Relaxed surfaces of Y4Rh7Sb6 (Im-3m)

Miller indices refer to the conventional cell with roughly a = 8.8 Å. A slab's termination, or an adsorbate's site, needn't be the most stable one. Unless it was free, the lattice is the bulk crystal's, which may come from another functional.

A (110) slab (14 Rh, 12 Sb and 8 Y atoms), relaxed in RPBE with the first 15 atoms held:
34
Lattice="7.6685 0 0 -2.5562 7.23 0 0 0 26.2574" pbc="T T F"
Rh 6.39 0.904 10.781
Rh -1.278 6.326 10.781
Y 3.834 0 12.346
Sb 0.931 1.316 12.346
Y -1.278 3.615 12.346
Rh 2.556 3.615 12.346
Sb 4.182 5.914 12.346
Rh 6.39 0.904 13.911
Rh -1.278 6.326 13.911
Sb 4.182 2.466 14.337
Sb 0.931 4.764 14.337
Rh 3.834 0 15.477
Y 1.278 1.807 15.477
Rh -1.278 3.615 15.477
Y 3.834 5.422 15.477
Sb 5.841 1.292 7.984
Rh 3.64 2.848 7.979
Rh 1.472 4.382 7.979
Sb -0.729 5.938 7.984
Y 1.198 1.694 9.049
Y 3.914 5.536 9.049
Rh 3.834 0 9.371
Rh -1.278 3.615 9.371
Sb 4.163 2.479 10.432
Sb 0.949 4.751 10.432
Sb 5.993 1.185 16.579
Sb -0.88 6.045 16.579
Rh 3.789 2.743 17.089
Rh 1.323 4.487 17.089
Rh 0 0 18.098
Y 3.834 0 18.405
Y -1.278 3.615 18.405
Sb 1.546 2.187 18.73
Sb 3.566 5.043 18.73

A (110) slab (14 Rh, 12 Sb and 8 Y atoms), relaxed in RPBE with the first 21 atoms held:
34
Lattice="7.6685 0 0 -2.5562 7.23 0 0 0 26.2574" pbc="T T F"
Sb 5.841 1.292 6.734
Rh 3.64 2.848 6.729
Rh 1.472 4.382 6.729
Sb -0.729 5.938 6.734
Y 1.198 1.694 7.799
Y 3.914 5.536 7.799
Rh 3.834 0 8.121
Rh -1.278 3.615 8.121
Sb 4.163 2.479 9.182
Sb 0.949 4.751 9.182
Rh 6.39 0.904 9.531
Rh -1.278 6.326 9.531
Y 3.834 0 11.096
Sb 0.931 1.316 11.096
Y -1.278 3.615 11.096
Rh 2.556 3.615 11.096
Sb 4.182 5.914 11.096
Rh 6.39 0.904 12.661
Rh -1.278 6.326 12.661
Sb 4.182 2.466 13.087
Sb 0.931 4.764 13.087
Rh 3.834 0 14.239
Rh -1.278 3.615 14.239
Y 1.28 1.81 14.32
Y 3.833 5.42 14.32
Sb 5.986 1.19 15.341
Sb -0.873 6.04 15.341
Rh 3.785 2.746 15.862
Rh 1.327 4.484 15.862
Rh 0 0 16.86
Y 3.834 0 17.176
Y -1.278 3.615 17.176
Sb 1.547 2.188 17.532
Sb 3.565 5.042 17.532

A (110) slab (14 Rh, 12 Sb and 8 Y atoms), relaxed in RPBE with the first 22 atoms held:
34
Lattice="7.6685 0 0 -2.5562 7.23 0 0 0 26.2574" pbc="T T F"
Sb 1.546 2.187 6.277
Sb 3.566 5.043 6.277
Y 3.834 0 6.602
Y -1.278 3.615 6.602
Rh 0 0 6.909
Rh 3.789 2.743 7.919
Rh 1.323 4.487 7.919
Sb 5.993 1.185 8.428
Sb -0.88 6.045 8.428
Rh 3.834 0 9.531
Y 1.278 1.807 9.531
Rh -1.278 3.615 9.531
Y 3.834 5.422 9.531
Sb 4.182 2.466 10.671
Sb 0.931 4.764 10.671
Rh 6.39 0.904 11.096
Rh -1.278 6.326 11.096
Y 3.834 0 12.661
Sb 0.931 1.316 12.661
Y -1.278 3.615 12.661
Rh 2.556 3.615 12.661
Sb 4.182 5.914 12.661
Rh 6.361 0.924 14.214
Rh -1.249 6.306 14.214
Sb 4.152 2.487 14.577
Sb 0.96 4.743 14.577
Rh 3.834 0 15.635
Rh -1.278 3.615 15.635
Y 1.193 1.688 15.954
Y 3.919 5.542 15.954
Sb 5.84 1.293 17.021
Rh 3.638 2.85 17.03
Rh 1.474 4.38 17.03
Sb -0.727 5.937 17.021

A (110) slab with CO added as an adsorbate (1 C, 1 O, 14 Rh, 12 Sb and 8 Y atoms), relaxed in RPBE with the first 22 atoms held:
36
Lattice="7.6685 0 0 -2.5562 7.23 0 0 0 26.2574" pbc="T T F"
Sb 1.546 2.187 6.277
Sb 3.566 5.043 6.277
Y 3.834 0 6.602
Y -1.278 3.615 6.602
Rh 0 0 6.909
Rh 3.789 2.743 7.919
Rh 1.323 4.487 7.919
Sb 5.993 1.185 8.428
Sb -0.88 6.045 8.428
Rh 3.834 0 9.531
Y 1.278 1.807 9.531
Rh -1.278 3.615 9.531
Y 3.834 5.422 9.531
Sb 4.182 2.466 10.671
Sb 0.931 4.764 10.671
Rh 6.39 0.904 11.096
Rh -1.278 6.326 11.096
Y 3.834 0 12.661
Sb 0.931 1.316 12.661
Y -1.278 3.615 12.661
Rh 2.556 3.615 12.661
Sb 4.182 5.914 12.661
Rh 6.394 0.903 14.229
Rh -1.28 6.329 14.229
Sb 4.184 2.459 14.574
Sb 0.924 4.764 14.574
Rh 6.378 3.624 15.667
Rh 1.291 7.221 15.666
Y 1.231 1.741 15.914
Y 3.884 5.493 15.949
Sb 5.885 1.277 17.008
Sb -0.758 5.975 17.008
Rh 3.711 2.831 17.149
Rh 1.43 4.441 17.15
C 2.17 3.07 18.399
O 1.888 2.663 19.484

A (110) slab with CO added as an adsorbate (1 C, 1 O, 14 Rh, 12 Sb and 8 Y atoms), relaxed in RPBE with the first 22 atoms held:
36
Lattice="7.6685 0 0 -2.5562 7.23 0 0 0 26.2574" pbc="T T F"
Sb 1.546 2.187 6.277
Sb 3.566 5.043 6.277
Y 3.834 0 6.602
Y -1.278 3.615 6.602
Rh 0 0 6.909
Rh 3.789 2.743 7.919
Rh 1.323 4.487 7.919
Sb 5.993 1.185 8.428
Sb -0.88 6.045 8.428
Rh 3.834 0 9.531
Y 1.278 1.807 9.531
Rh -1.278 3.615 9.531
Y 3.834 5.422 9.531
Sb 4.182 2.466 10.671
Sb 0.931 4.764 10.671
Rh 6.39 0.904 11.096
Rh -1.278 6.326 11.096
Y 3.834 0 12.661
Sb 0.931 1.316 12.661
Y -1.278 3.615 12.661
Rh 2.556 3.615 12.661
Sb 4.182 5.914 12.661
Rh 6.397 0.899 14.24
Rh -1.283 6.33 14.237
Sb 4.191 2.459 14.571
Sb 0.924 4.769 14.572
Rh -1.278 3.615 15.675
Rh 1.28 7.229 15.675
Y 1.239 1.752 15.933
Y 3.873 5.478 15.936
Sb 5.885 1.262 17.013
Sb -0.771 5.968 17.011
Rh 3.696 2.808 17.165
Rh 1.415 4.422 17.171
C 2.545 3.589 18.597
O 2.523 3.576 19.783
